Relaxed surfaces of Mn2Al2Si (P4/nmm)

Miller indices refer to the conventional cell with roughly a = 3.9 Å, c = 9.4 Å. A slab's termination, or an adsorbate's site, needn't be the most stable one. Unless it was free, the lattice is the bulk crystal's, which may come from another functional.

A (001) slab (4 Al, 4 Mn and 2 Si atoms, net moment 9.6 μB), relaxed in RPBE:
10
Lattice="3.8515 0 0 0 3.8515 0 0 0 21.5182" pbc="T T F"
Al 1.926 0 7.112
Si 0 1.926 7.235
Mn 0 0 8.929
Mn 1.926 1.926 8.929
Al 1.926 0 10.75
Al 0 1.926 10.768
Mn 0 0 12.59
Mn 1.926 1.926 12.59
Si 1.926 0 14.284
Al 0 1.926 14.406

A (001) slab with H added as an adsorbate (16 Al, 1 H, 16 Mn and 8 Si atoms, net moment 38.1 μB), relaxed in RPBE with the first 24 atoms held:
41
Lattice="7.703 0 0 0 7.703 0 0 0 21.5182" pbc="T T F"
Al 1.926 0 5.862
Al 5.777 0 5.862
Al 1.926 3.851 5.862
Al 5.777 3.851 5.862
Si 0 1.926 5.985
Si 3.851 1.926 5.985
Si 0 5.777 5.985
Si 3.851 5.777 5.985
Mn 0 0 7.679
Mn 3.851 0 7.679
Mn 1.926 1.926 7.679
Mn 5.777 1.926 7.679
Mn 0 3.851 7.679
Mn 3.851 3.851 7.679
Mn 1.926 5.777 7.679
Mn 5.777 5.777 7.679
Al 1.926 0 9.5
Al 5.777 0 9.5
Al 0 1.926 9.518
Al 3.851 1.926 9.518
Al 1.926 3.851 9.5
Al 5.777 3.851 9.5
Al 0 5.777 9.518
Al 3.851 5.777 9.518
Mn 3.851 3.861 11.285
Mn 1.935 5.777 11.285
Mn 5.768 5.777 11.285
Mn 3.851 7.694 11.285
Mn 0 0.014 11.4
Mn 1.911 1.926 11.4
Mn 5.792 1.926 11.4
Mn 0 3.837 11.4
Si 1.973 3.899 12.971
Si 5.73 3.899 12.971
Si 1.973 7.656 12.971
Si 5.73 7.656 12.971
Al 3.851 1.926 13.125
Al 0 5.777 13.125
Al 3.851 5.778 13.143
Al 0 1.926 13.302
H 0 1.925 14.893

A (001) slab with S added as an adsorbate (16 Al, 16 Mn, 1 S and 8 Si atoms, net moment 37.5 μB), relaxed in RPBE with the first 24 atoms held:
41
Lattice="7.703 0 0 0 7.703 0 0 0 21.5182" pbc="T T F"
Al 1.926 0 5.862
Al 5.777 0 5.862
Al 1.926 3.851 5.862
Al 5.777 3.851 5.862
Si 0 1.926 5.985
Si 3.851 1.926 5.985
Si 0 5.777 5.985
Si 3.851 5.777 5.985
Mn 0 0 7.679
Mn 3.851 0 7.679
Mn 1.926 1.926 7.679
Mn 5.777 1.926 7.679
Mn 0 3.851 7.679
Mn 3.851 3.851 7.679
Mn 1.926 5.777 7.679
Mn 5.777 5.777 7.679
Al 1.926 0 9.5
Al 5.777 0 9.5
Al 0 1.926 9.518
Al 3.851 1.926 9.518
Al 1.926 3.851 9.5
Al 5.777 3.851 9.5
Al 0 5.777 9.518
Al 3.851 5.777 9.518
Mn 3.876 0.006 11.321
Mn 1.932 1.95 11.321
Mn 7.689 3.856 11.29
Mn 5.781 5.764 11.29
Mn 7.692 0.006 11.383
Mn 5.75 1.925 11.376
Mn 3.851 3.824 11.376
Mn 1.932 5.766 11.383
Si 1.959 0.033 12.839
Si 1.895 3.877 13.01
Si 5.783 3.858 13.038
Si 5.803 7.672 13.01
Al 0 1.987 13.101
Al 7.656 5.73 13.121
Al 3.912 5.777 13.101
Al 3.814 1.888 13.229
S 2.603 0.677 14.839

A (001) slab with S added as an adsorbate (16 Al, 16 Mn, 1 S and 8 Si atoms, net moment 37.3 μB), relaxed in RPBE with the first 24 atoms held:
41
Lattice="7.703 0 0 0 7.703 0 0 0 21.5182" pbc="T T F"
Al 1.926 0 5.862
Al 5.777 0 5.862
Al 1.926 3.851 5.862
Al 5.777 3.851 5.862
Si 0 1.926 5.985
Si 3.851 1.926 5.985
Si 0 5.777 5.985
Si 3.851 5.777 5.985
Mn 0 0 7.679
Mn 3.851 0 7.679
Mn 1.926 1.926 7.679
Mn 5.777 1.926 7.679
Mn 0 3.851 7.679
Mn 3.851 3.851 7.679
Mn 1.926 5.777 7.679
Mn 5.777 5.777 7.679
Al 1.926 0 9.5
Al 5.777 0 9.5
Al 0 1.926 9.518
Al 3.851 1.926 9.518
Al 1.926 3.851 9.5
Al 5.777 3.851 9.5
Al 0 5.777 9.518
Al 3.851 5.777 9.518
Mn 0.028 0 11.262
Mn 3.843 0 11.321
Mn 1.901 1.94 11.343
Mn 3.834 3.851 11.296
Mn 1.901 5.763 11.343
Mn 5.793 1.969 11.366
Mn 0 3.851 11.449
Mn 5.793 5.734 11.366
Si 5.783 0 12.75
Si 2.029 0 12.941
Al 3.825 1.984 13.095
Si 1.93 3.851 13.071
Si 5.742 3.851 13.09
Al 3.825 5.719 13.095
Al 0.003 1.783 13.196
Al 0.003 5.92 13.196
S 6.801 0 14.742

A (001) slab (16 Al, 16 Mn and 8 Si atoms, net moment 38.9 μB), relaxed in RPBE with the first 24 atoms held:
40
Lattice="7.703 0 0 0 7.703 0 0 0 21.5182" pbc="T T F"
Al 1.926 0 5.862
Al 5.777 0 5.862
Al 1.926 3.851 5.862
Al 5.777 3.851 5.862
Si 0 1.926 5.985
Si 3.851 1.926 5.985
Si 0 5.777 5.985
Si 3.851 5.777 5.985
Mn 0 0 7.679
Mn 3.851 0 7.679
Mn 1.926 1.926 7.679
Mn 5.777 1.926 7.679
Mn 0 3.851 7.679
Mn 3.851 3.851 7.679
Mn 1.926 5.777 7.679
Mn 5.777 5.777 7.679
Al 1.926 0 9.5
Al 5.777 0 9.5
Al 0 1.926 9.518
Al 3.851 1.926 9.518
Al 1.926 3.851 9.5
Al 5.777 3.851 9.5
Al 0 5.777 9.518
Al 3.851 5.777 9.518
Mn 0.001 0 11.342
Mn 3.853 0 11.344
Mn 1.926 1.926 11.346
Mn 5.778 1.926 11.34
Mn 0 3.851 11.346
Mn 3.853 3.851 11.344
Mn 1.926 5.777 11.346
Mn 5.778 5.776 11.34
Si 1.923 0 13.037
Si 5.778 0 13.03
Si 1.927 3.851 13.037
Si 5.776 3.851 13.04
Al 3.856 1.922 13.165
Al 7.698 1.93 13.164
Al 3.856 5.78 13.165
Al 7.698 5.773 13.164
